Relaxed structures: I-42m Cu2CdGeSe4(103) on I-42d CuInSe2(103)

1 cell of Cu2CdGeSe4(103) on 1 of CuInSe2(103), with [010] along [010]; the film is strained by +1.9% and +0.6% in the plane and −1.0% along its normal. The learned potential PET-MAD placed the film on the substrate, for up to three pairs of terminations. DFT then relaxed up to 6 Å on each side of the interface, with the rest of the substrate held and the rest of the film rigid, and the same atoms of each slab alone.

The interface (8 Cd, 30 Cu, 8 Ge, 14 In and 60 Se atoms), relaxed in r2SCAN+rVV10:
120
Lattice="5.7861 0 0 -2.893 10.4423 0 0 0 60.48" pbc="T T F"
Se 4.511 4.413 6.882
Se 4.524 0.731 7.677
Cu 2.993 5.796 7.747
Cu 3.323 2.751 8.093
In 0.45 9.316 8.822
Se 1.503 6.925 8.998
In -0.106 4.821 9.119
Se 1.427 2.701 9.525
Cu 5.545 0.83 9.83
Se -1.619 9.345 10.39
Cu 2.996 7.281 10.881
Se -1.421 5.368 11.334
In 2.863 3.25 11.618
Se 4.518 1.246 12.004
In 0 9.687 12.44
Se 1.446 7.532 12.745
Cu 0 5.668 13.244
Se 1.272 3.658 13.647
Cu 0 1.649 14.049
Se -1.446 10.227 14.548
In 2.893 8.072 14.853
Se -1.272 6.063 15.255
In 2.893 4.053 15.657
Se 4.34 1.898 15.962
Cu 2.893 0.034 16.462
Se 1.272 8.467 16.864
Cu 0 6.458 17.266
Se 1.446 4.593 17.765
In 0 2.439 18.07
Se 1.621 0.429 18.473
In 2.893 8.862 18.875
Se -1.446 6.707 19.18
Cu 2.893 4.843 19.679
Se 4.165 2.834 20.081
Cu 2.893 0.824 20.483
Se 1.446 9.402 20.983
In 0 7.248 21.288
Se 1.621 5.238 21.69
In 0 3.229 22.092
Se 1.446 1.074 22.397
Cu 2.893 9.652 22.896
Se -1.621 7.643 23.299
Cu 2.883 5.641 23.705
Se 4.325 3.768 24.183
In 2.889 1.604 24.51
Se 1.637 10.05 24.913
In 0.009 8.057 25.288
Se 1.435 5.887 25.621
Cu 0.031 3.985 26.059
Se 1.246 1.971 26.497
Cu 2.832 10.425 26.987
Se -1.415 8.594 27.409
In 2.924 6.465 27.677
Se 4.423 4.361 28.002
In 2.874 2.254 28.523
Se 4.404 0.257 28.957
Cu -0.008 8.905 29.356
Se 1.412 6.977 29.805
Cd -0.003 4.72 30.264
Se 1.466 2.624 30.647
Cu -0.07 0.775 30.883
Se -1.564 9.263 31.154
Ge 2.924 7.325 31.724
Se 4.149 5.318 32.251
Cu 2.845 3.294 32.487
Se 4.388 1.48 32.771
Cd -0.01 9.794 33.249
Se 1.506 7.623 33.641
Cu -0.035 5.797 33.989
Se 1.259 3.777 34.235
Ge -0.063 1.824 34.742
Se -1.625 10.328 35.291
Cu 2.857 8.301 35.526
Se -1.403 6.46 35.856
Cd 2.853 4.31 36.282
Se 4.388 2.163 36.712
Cu 2.86 0.322 37.049
Se 1.261 8.735 37.28
Ge -0.053 6.777 37.817
Se 1.268 4.827 38.36
Cu -0.036 2.8 38.596
Se 1.49 0.959 38.926
Cd 2.853 9.251 39.351
Se -1.398 7.104 39.782
Cu 2.86 5.264 40.118
Se 4.154 3.234 40.35
Ge 2.84 1.276 40.886
Se 1.268 9.768 41.43
Cu -0.036 7.742 41.665
Se 1.49 5.901 41.995
Cd -0.04 3.75 42.421
Se 1.495 1.603 42.851
Cu 2.86 10.205 43.188
Se -1.632 8.175 43.419
Ge 2.841 6.217 43.956
Se 4.161 4.267 44.499
Cu 2.857 2.241 44.735
Se 4.383 0.4 45.065
Cd -0.04 8.692 45.491
Se 1.495 6.545 45.921
Cu -0.034 4.704 46.257
Se 1.261 2.674 46.489
Ge -0.053 0.716 47.026
Se -1.625 9.209 47.569
Cu 2.857 7.182 47.804
Se -1.403 5.341 48.134
Cd 2.844 3.214 48.564
Se 4.359 1.047 48.972
Cu -0.053 9.643 49.343
Se 1.276 7.641 49.564
Ge -0.055 5.706 50.104
Se 1.216 3.71 50.602
Cu -0.205 1.755 50.92
Se -1.482 10.36 51.173
Cd 2.921 8.035 51.677
Cu 3.212 4.001 51.761
Se -1.302 5.954 52.101
Ge 3.293 0.13 52.544
Se 4.233 2.201 52.867
Se 1.223 8.765 53.607

The strained slab of I-42m Cu2CdGeSe4(103) alone (8 Cd, 16 Cu, 8 Ge and 32 Se atoms), relaxed in r2SCAN+rVV10:
64
Lattice="5.7861 0 0 -2.893 10.4423 0 0 0 38.4" pbc="T T F"
Se 1.584 6.951 7.267
Se 1.787 2.658 7.645
Cu -0.054 8.335 7.946
Cd 0.435 4.734 8.28
Se -1.827 9.475 8.725
Cu 0.319 1.527 8.932
Ge 2.877 7.35 9.233
Cu 2.558 3.287 9.798
Se 4.084 5.304 9.755
Se 4.283 1.56 10.35
Cd -0.043 9.759 10.735
Se 1.486 7.612 11.195
Cu -0.084 5.785 11.474
Se 1.255 3.781 11.762
Ge -0.079 1.833 12.277
Se -1.627 10.338 12.823
Cu 2.856 8.311 13.058
Se -1.404 6.47 13.388
Cd 2.852 4.32 13.814
Se 4.387 2.173 14.244
Cu 2.858 0.332 14.581
Se 1.259 8.745 14.812
Ge -0.054 6.787 15.349
Se 1.266 4.837 15.892
Cu -0.037 2.81 16.128
Se 1.489 0.969 16.458
Cd 2.852 9.261 16.884
Se -1.399 7.114 17.314
Cu 2.858 5.274 17.65
Se 4.152 3.244 17.882
Ge 2.839 1.286 18.419
Se 1.266 9.778 18.962
Cu -0.037 7.751 19.198
Se 1.489 5.91 19.527
Cd -0.041 3.76 19.953
Se 1.494 1.613 20.383
Cu 2.858 10.215 20.72
Se -1.634 8.185 20.951
Ge 2.839 6.227 21.488
Se 4.16 4.277 22.032
Cu 2.856 2.251 22.267
Se 4.382 0.409 22.597
Cd -0.041 8.701 23.023
Se 1.494 6.554 23.453
Cu -0.035 4.714 23.79
Se 1.26 2.684 24.021
Ge -0.054 0.726 24.558
Se -1.627 9.219 25.101
Cu 2.856 7.192 25.337
Se -1.404 5.351 25.667
Cd 2.843 3.224 26.096
Se 4.358 1.057 26.504
Cu -0.054 9.652 26.875
Se 1.274 7.651 27.096
Ge -0.056 5.716 27.637
Se 1.215 3.72 28.134
Cu -0.207 1.765 28.453
Se -1.483 10.369 28.705
Cd 2.92 8.045 29.209
Cu 3.211 4.011 29.293
Se -1.303 5.963 29.633
Ge 3.292 0.14 30.076
Se 4.232 2.211 30.399
Se 1.221 8.775 31.139

The interface (8 Cd, 30 Cu, 8 Ge, 14 In and 60 Se atoms), relaxed in r2SCAN+rVV10:
120
Lattice="5.7861 0 0 -2.893 10.4423 0 0 0 60.48" pbc="T T F"
Se 1.65 6.345 7.012
Se 1.608 2.144 7.835
In 0.486 4.49 8.07
Se -1.49 8.426 8.738
In 0.384 0.287 9.064
Cu 2.697 6.506 9.11
Se 4.181 4.542 9.628
Cu 2.765 2.543 9.91
Se 4.184 0.664 10.62
In -0.015 8.8 10.828
Se 1.637 6.852 11.275
In -0.037 4.88 11.681
Se 1.446 2.746 11.955
Cu -0.003 0.86 12.431
Se -1.621 9.291 12.874
Cu 2.893 7.282 13.276
Se -1.446 5.418 13.776
In 2.893 3.263 14.081
Se 4.514 1.254 14.483
In 0 9.687 14.885
Se 1.446 7.532 15.19
Cu 0 5.668 15.689
Se 1.272 3.658 16.092
Cu 0 1.649 16.494
Se -1.446 10.227 16.993
In 2.893 8.072 17.298
Se -1.272 6.063 17.7
In 2.893 4.053 18.103
Se 4.34 1.898 18.408
Cu 2.893 0.034 18.907
Se 1.272 8.467 19.309
Cu 0 6.458 19.711
Se 1.446 4.593 20.211
In 0 2.439 20.516
Se 1.621 0.429 20.918
In 2.893 8.862 21.32
Se -1.446 6.707 21.625
Cu 2.893 4.843 22.124
Se 4.165 2.834 22.526
Cu 2.893 0.824 22.929
Se 1.446 9.402 23.428
In 0 7.248 23.733
Se 1.619 5.236 24.149
In 0.002 3.211 24.534
Se 1.448 1.064 24.832
Cu 2.883 9.656 25.357
Se -1.642 7.62 25.725
Cu 2.886 5.599 26.173
Se 4.36 3.754 26.637
In 2.827 1.65 26.984
Se 1.569 10.049 27.338
In 0.011 8.007 27.693
Se 1.471 5.841 28.111
Cu -0.02 3.951 28.612
Se 1.336 2.014 29.017
Cu -0.018 0.087 29.314
Se -1.683 8.444 29.683
Ge 2.873 6.325 30.062
Se 4.271 4.433 30.445
Cu 2.838 2.536 30.796
Se 4.34 0.661 31.162
Cd 0.053 8.938 31.731
Se 1.492 6.709 31.988
Cu -0.093 4.89 32.313
Se 1.275 2.929 32.608
Ge -0.053 0.988 33.102
Se -1.668 9.453 33.668
Cu 2.819 7.421 33.871
Se -1.412 5.607 34.194
Cd 2.867 3.454 34.664
Se 4.383 1.299 35.065
Cu -0.048 9.926 35.394
Se 1.246 7.896 35.625
Ge -0.067 5.938 36.162
Se 1.254 3.988 36.706
Cu -0.05 1.961 36.941
Se 1.476 0.12 37.271
Cd 2.839 8.412 37.697
Se -1.412 6.265 38.127
Cu 2.845 4.425 38.464
Se 4.139 2.395 38.695
Ge 2.826 0.437 39.232
Se 1.253 8.929 39.775
Cu -0.05 6.903 40.011
Se 1.476 5.062 40.341
Cd -0.054 2.911 40.766
Se 1.481 0.764 41.197
Cu 2.845 9.366 41.533
Se -1.647 7.337 41.765
Ge 2.826 5.378 42.301
Se 4.146 3.428 42.845
Cu 2.843 1.402 43.08
Se 1.476 10.003 43.41
Cd -0.054 7.853 43.836
Se 1.481 5.706 44.266
Cu -0.048 3.865 44.603
Se 1.246 1.836 44.834
Ge 2.826 10.32 45.371
Se -1.639 8.37 45.914
Cu 2.843 6.343 46.15
Se 4.369 4.502 46.48
Cd 2.839 2.352 46.906
Se 4.374 0.205 47.336
Cu -0.048 8.807 47.672
Se 1.246 6.777 47.904
Ge -0.067 4.819 48.441
Se 1.259 2.878 48.957
Cu -0.099 0.888 49.265
Se -1.422 9.501 49.531
Cd 2.87 7.333 49.972
Se 4.298 5.103 50.362
Cu 2.554 3.384 50.929
Se 4.08 1.358 50.991
Ge -0.024 9.757 51.486
Cu 0.337 5.188 51.798
Se 1.089 7.648 51.978
Cd 0.433 1.913 52.475
Cu 2.863 8.782 52.759
Se 1.774 4.003 53.079
Se -1.283 10.15 53.468

The strained slab of I-42m Cu2CdGeSe4(103) alone (8 Cd, 16 Cu, 8 Ge and 32 Se atoms), relaxed in r2SCAN+rVV10:
64
Lattice="5.7861 0 0 -2.893 10.4423 0 0 0 38.4" pbc="T T F"
Se -1.676 8.324 7.278
Se 4.228 4.442 8.01
Ge 3.28 6.515 8.334
Se 4.467 0.693 8.744
Cu 3.196 2.65 9.096
Cd 0.031 9.051 9.184
Se 1.395 6.716 9.704
Cu -0.224 4.878 9.948
Se 1.207 2.936 10.268
Ge -0.068 0.933 10.745
Se -1.618 9.448 11.291
Cu 2.814 7.458 11.514
Se -1.451 5.604 11.895
Cd 2.847 3.415 12.314
Se 4.392 1.283 12.729
Cu -0.048 9.926 13.061
Se 1.246 7.896 13.293
Ge -0.067 5.938 13.83
Se 1.254 3.988 14.373
Cu -0.05 1.961 14.609
Se 1.476 0.12 14.938
Cd 2.839 8.412 15.364
Se -1.412 6.265 15.794
Cu 2.845 4.425 16.131
Se 4.139 2.395 16.362
Ge 2.826 0.437 16.899
Se 1.253 8.929 17.443
Cu -0.05 6.903 17.678
Se 1.476 5.062 18.008
Cd -0.054 2.911 18.434
Se 1.481 0.764 18.864
Cu 2.845 9.366 19.201
Se -1.647 7.337 19.432
Ge 2.826 5.378 19.969
Se 4.146 3.428 20.512
Cu 2.843 1.402 20.748
Se 1.476 10.003 21.078
Cd -0.054 7.853 21.503
Se 1.481 5.706 21.933
Cu -0.048 3.865 22.27
Se 1.246 1.836 22.501
Ge 2.826 10.32 23.038
Se -1.639 8.37 23.582
Cu 2.843 6.343 23.817
Se 4.369 4.502 24.147
Cd 2.839 2.352 24.573
Se 4.374 0.205 25.003
Cu -0.048 8.807 25.34
Se 1.246 6.777 25.571
Ge -0.067 4.819 26.108
Se 1.259 2.878 26.624
Cu -0.099 0.888 26.932
Se -1.422 9.501 27.198
Cd 2.87 7.333 27.64
Se 4.298 5.103 28.03
Cu 2.554 3.384 28.597
Se 4.08 1.358 28.658
Ge -0.024 9.757 29.154
Cu 0.337 5.188 29.465
Se 1.089 7.648 29.646
Cd 0.433 1.913 30.143
Cu 2.863 8.782 30.427
Se 1.774 4.003 30.746
Se -1.283 10.15 31.136

The interface (8 Cd, 30 Cu, 8 Ge, 14 In and 60 Se atoms), relaxed in r2SCAN+rVV10:
120
Lattice="5.7861 0 0 -2.893 10.4423 0 0 0 60.48" pbc="T T F"
Se 4.511 4.413 6.972
Se 4.524 0.731 7.767
Cu 2.993 5.796 7.836
Cu 3.323 2.751 8.182
In 0.45 9.316 8.911
Se 1.503 6.925 9.088
In -0.106 4.821 9.209
Se 1.427 2.701 9.614
Cu 5.545 0.83 9.92
Se -1.619 9.345 10.48
Cu 2.996 7.281 10.971
Se -1.421 5.368 11.423
In 2.863 3.25 11.708
Se 4.518 1.246 12.094
In 0 9.687 12.529
Se 1.446 7.532 12.834
Cu 0 5.668 13.334
Se 1.272 3.658 13.736
Cu 0 1.649 14.138
Se -1.446 10.227 14.637
In 2.893 8.072 14.942
Se -1.272 6.063 15.345
In 2.893 4.053 15.747
Se 4.34 1.898 16.052
Cu 2.893 0.034 16.551
Se 1.272 8.467 16.953
Cu 0 6.458 17.355
Se 1.446 4.593 17.855
In 0 2.439 18.16
Se 1.621 0.429 18.562
In 2.893 8.862 18.964
Se -1.446 6.707 19.269
Cu 2.893 4.843 19.768
Se 4.165 2.834 20.171
Cu 2.893 0.824 20.573
Se 1.446 9.402 21.072
In 0 7.248 21.377
Se 1.621 5.238 21.779
In 0 3.229 22.181
Se 1.446 1.074 22.486
Cu 2.893 9.652 22.986
Se -1.621 7.643 23.388
Cu 2.908 5.631 23.773
Se 4.336 3.759 24.298
In 2.902 1.587 24.593
Se 1.62 10.023 24.991
In -0.05 8.059 25.437
Se 1.421 5.869 25.653
Cu 0.025 3.988 26.196
Se 1.272 1.976 26.592
Cu 2.881 10.397 27.038
Se -1.421 8.574 27.576
In 2.851 6.512 27.712
Se 4.42 4.349 28.143
In 2.902 2.087 28.634
Se 4.415 0.114 28.972
Se 1.159 6.895 29.702
Ge 0.018 4.825 30.138
Se 1.276 2.819 30.647
Cu -0.07 0.765 30.848
Se -1.314 9.5 31.131
Cd 2.94 7.454 31.704
Se -1.406 5.168 32.031
Cu 2.857 3.32 32.404
Se 4.181 1.327 32.652
Ge -0.081 9.839 33.125
Se 1.247 7.887 33.702
Cu -0.063 5.868 33.908
Se 1.481 4.036 34.248
Cd -0.021 1.867 34.704
Se -1.392 10.169 35.116
Cu 2.856 8.361 35.437
Se -1.636 6.331 35.669
Ge 2.837 4.373 36.205
Se 4.157 2.423 36.749
Cu 2.854 0.397 36.984
Se 1.486 8.998 37.314
Cd -0.044 6.848 37.74
Se 1.491 4.701 38.17
Cu -0.037 2.86 38.507
Se 1.257 0.83 38.738
Ge 2.837 9.315 39.275
Se -1.629 7.365 39.818
Cu 2.854 5.338 40.054
Se 4.379 3.497 40.384
Cd 2.849 1.347 40.81
Se 1.491 9.642 41.24
Cu -0.037 7.802 41.576
Se 1.257 5.772 41.808
Ge -0.056 3.814 42.344
Se 1.264 1.864 42.888
Cu 2.854 10.279 43.124
Se -1.407 8.438 43.453
Cd 2.849 6.288 43.879
Se 4.384 4.141 44.309
Cu 2.856 2.301 44.646
Se 4.15 0.271 44.877
Ge -0.056 8.755 45.414
Se 1.264 6.805 45.958
Cu -0.04 4.779 46.193
Se 1.486 2.937 46.523
Cd -0.044 0.787 46.949
Se -1.402 9.082 47.379
Cu 2.856 7.242 47.716
Se 4.15 5.212 47.947
Ge 2.837 3.254 48.484
Se 4.162 1.313 49
Cu -0.088 9.765 49.308
Se 1.481 7.936 49.574
Cd -0.013 5.769 50.015
Se 1.415 3.538 50.406
Cu -0.329 1.819 50.973
Se -1.696 10.236 51.034
Ge 2.88 8.192 51.529
Cu 3.24 3.623 51.841
Se 3.992 6.083 52.022
Cd 3.336 0.348 52.519
Cu -0.019 7.217 52.802
Se 4.677 2.439 53.122
Se 1.62 8.585 53.511
